Relaxed structures: Ag(111) on TaN(11−20) (ε-TaN structure)

The metal film is strained to fit the substrate, and the learned potential PET-MAD placed it. DFT then relaxed the substrate's upper half and the film's two nearest planes, with the rest of the film rigid.

The substrate's slab alone (60 N and 60 Ta atoms), relaxed in r2SCAN+rVV10:
120
Lattice="-8.9876 0 0 0 -14.5213 0 0 0 29.5128" pbc="T T F"
N -7.264 -11.617 5.5
N -1.728 -11.617 5.5
N -7.264 -8.713 5.5
N -1.728 -8.713 5.5
N -7.264 -5.809 5.5
N -1.728 -5.808 5.5
N -7.264 -2.905 5.5
N -1.728 -2.904 5.5
N -7.264 0 5.5
N -1.728 0 5.5
Ta -6.167 -13.07 6.363
Ta -2.825 -13.069 6.363
Ta -6.167 -10.165 6.363
Ta -2.825 -10.165 6.363
Ta -6.167 -7.261 6.363
Ta -2.825 -7.261 6.363
Ta -6.167 -4.357 6.363
Ta -2.825 -4.356 6.363
Ta -6.167 -1.453 6.363
Ta -2.825 -1.452 6.363
N -4.496 -11.617 6.464
Ta -0.002 -11.617 6.491
N -4.496 -8.713 6.464
Ta -0.002 -8.713 6.491
N -4.496 -5.809 6.464
Ta -0.002 -5.808 6.491
N -4.496 -2.904 6.464
Ta -0.002 -2.904 6.491
N -4.496 0 6.464
Ta -0.002 0 6.491
Ta -4.494 -11.617 8.682
Ta -4.494 -8.713 8.682
Ta -4.494 -5.809 8.682
Ta -4.494 -2.904 8.682
Ta -4.494 0 8.682
Ta -7.449 -13.069 8.846
Ta -1.54 -13.07 8.845
Ta -7.449 -10.165 8.846
Ta -1.54 -10.165 8.845
Ta -7.449 -7.261 8.846
Ta -1.54 -7.261 8.845
Ta -7.449 -4.357 8.846
Ta -1.54 -4.357 8.845
Ta -7.449 -1.452 8.846
Ta -1.54 -1.453 8.845
N -0.001 -11.617 9.249
N -0.001 -8.713 9.249
N -0.001 -5.809 9.249
N -0.001 -2.905 9.249
N -0.001 0 9.249
N -6.259 -11.617 9.819
N -2.729 -11.617 9.819
N -6.259 -8.713 9.819
N -2.729 -8.713 9.819
N -6.259 -5.809 9.819
N -2.729 -5.809 9.819
N -6.259 -2.904 9.819
N -2.729 -2.904 9.819
N -6.259 0 9.819
N -2.729 0 9.819
Ta -0.001 -11.617 11.334
Ta -0.001 -8.713 11.334
Ta -0.001 -5.809 11.334
Ta -0.001 -2.905 11.334
Ta -0.001 0 11.334
Ta -5.988 -13.069 11.401
Ta -3 -13.069 11.401
Ta -5.988 -10.165 11.401
Ta -3 -10.165 11.401
Ta -5.988 -7.261 11.401
Ta -3 -7.261 11.401
Ta -5.988 -4.356 11.401
Ta -3 -4.356 11.401
Ta -5.988 -1.452 11.401
Ta -3 -1.452 11.401
N -4.494 -11.617 12.217
N -4.494 -8.713 12.217
N -4.494 -5.809 12.217
N -4.494 -2.904 12.217
N -4.494 0 12.217
N -7.249 -11.617 12.341
N -1.741 -11.617 12.342
N -7.249 -8.713 12.341
N -1.741 -8.713 12.342
N -7.249 -5.809 12.341
N -1.741 -5.809 12.342
N -7.249 -2.905 12.341
N -1.741 -2.905 12.342
N -7.249 0 12.341
N -1.741 0 12.342
Ta -7.453 -13.069 13.948
Ta -1.537 -13.069 13.948
Ta -7.453 -10.165 13.948
Ta -1.537 -10.165 13.948
Ta -7.453 -7.261 13.948
Ta -1.537 -7.261 13.948
Ta -7.453 -4.357 13.948
Ta -1.537 -4.357 13.948
Ta -7.453 -1.452 13.948
Ta -1.537 -1.452 13.948
Ta -4.495 -13.07 14.002
Ta -4.495 -10.166 14.002
Ta -4.495 -7.261 14.002
Ta -4.495 -4.357 14.002
Ta -4.495 -1.453 14.002
N -0.001 -11.617 14.477
N -0.001 -8.713 14.477
N -0.001 -5.809 14.477
N -0.001 -2.905 14.477
N -0.001 0 14.477
N -5.987 -11.617 14.606
N -3.002 -11.617 14.606
N -5.987 -8.713 14.606
N -3.002 -8.713 14.606
N -5.987 -5.809 14.606
N -3.002 -5.809 14.606
N -5.987 -2.905 14.606
N -3.002 -2.905 14.606
N -5.987 -0.001 14.606
N -3.002 -0.001 14.606

The strained film alone (72 Ag atoms), relaxed in r2SCAN+rVV10:
72
Lattice="-8.9876 0 0 0 -14.5213 0 0 0 29.5128" pbc="T T F"
Ag -8.81 -14.272 16.901
Ag -5.814 -14.272 16.901
Ag -2.818 -14.272 16.901
Ag -7.312 -11.852 16.901
Ag -4.316 -11.852 16.901
Ag -1.32 -11.852 16.901
Ag -8.81 -9.432 16.901
Ag -5.814 -9.432 16.901
Ag -2.818 -9.432 16.901
Ag -7.312 -7.012 16.901
Ag -4.316 -7.012 16.901
Ag -1.32 -7.012 16.901
Ag -8.81 -4.591 16.901
Ag -5.814 -4.591 16.901
Ag -2.818 -4.591 16.901
Ag -7.312 -2.171 16.901
Ag -4.316 -2.171 16.901
Ag -1.32 -2.171 16.901
Ag -8.81 -12.559 19.234
Ag -5.814 -12.559 19.234
Ag -2.818 -12.559 19.234
Ag -7.312 -10.139 19.234
Ag -4.316 -10.139 19.234
Ag -1.321 -10.139 19.234
Ag -8.81 -7.719 19.234
Ag -5.814 -7.719 19.234
Ag -2.818 -7.719 19.234
Ag -7.312 -5.299 19.234
Ag -4.316 -5.299 19.234
Ag -1.321 -5.299 19.234
Ag -8.81 -2.878 19.234
Ag -5.814 -2.878 19.234
Ag -2.818 -2.878 19.234
Ag -7.312 -0.458 19.234
Ag -4.316 -0.458 19.234
Ag -1.321 -0.458 19.234
Ag -7.309 -13.254 21.567
Ag -4.313 -13.254 21.567
Ag -1.318 -13.254 21.567
Ag -8.807 -10.834 21.567
Ag -5.811 -10.834 21.567
Ag -2.816 -10.834 21.567
Ag -7.309 -8.414 21.567
Ag -4.313 -8.414 21.567
Ag -1.318 -8.414 21.567
Ag -8.807 -5.994 21.567
Ag -5.811 -5.994 21.567
Ag -2.816 -5.994 21.567
Ag -7.309 -3.573 21.567
Ag -4.313 -3.573 21.567
Ag -1.318 -3.573 21.567
Ag -8.807 -1.153 21.567
Ag -5.811 -1.153 21.567
Ag -2.816 -1.153 21.567
Ag -8.807 -14.061 23.92
Ag -5.811 -14.061 23.92
Ag -2.816 -14.061 23.92
Ag -7.309 -11.641 23.92
Ag -4.313 -11.641 23.92
Ag -1.318 -11.641 23.92
Ag -8.807 -9.221 23.92
Ag -5.811 -9.221 23.92
Ag -2.816 -9.221 23.92
Ag -7.309 -6.8 23.92
Ag -4.313 -6.8 23.92
Ag -1.318 -6.8 23.92
Ag -8.807 -4.38 23.92
Ag -5.811 -4.38 23.92
Ag -2.816 -4.38 23.92
Ag -7.309 -1.96 23.92
Ag -4.313 -1.96 23.92
Ag -1.318 -1.96 23.92
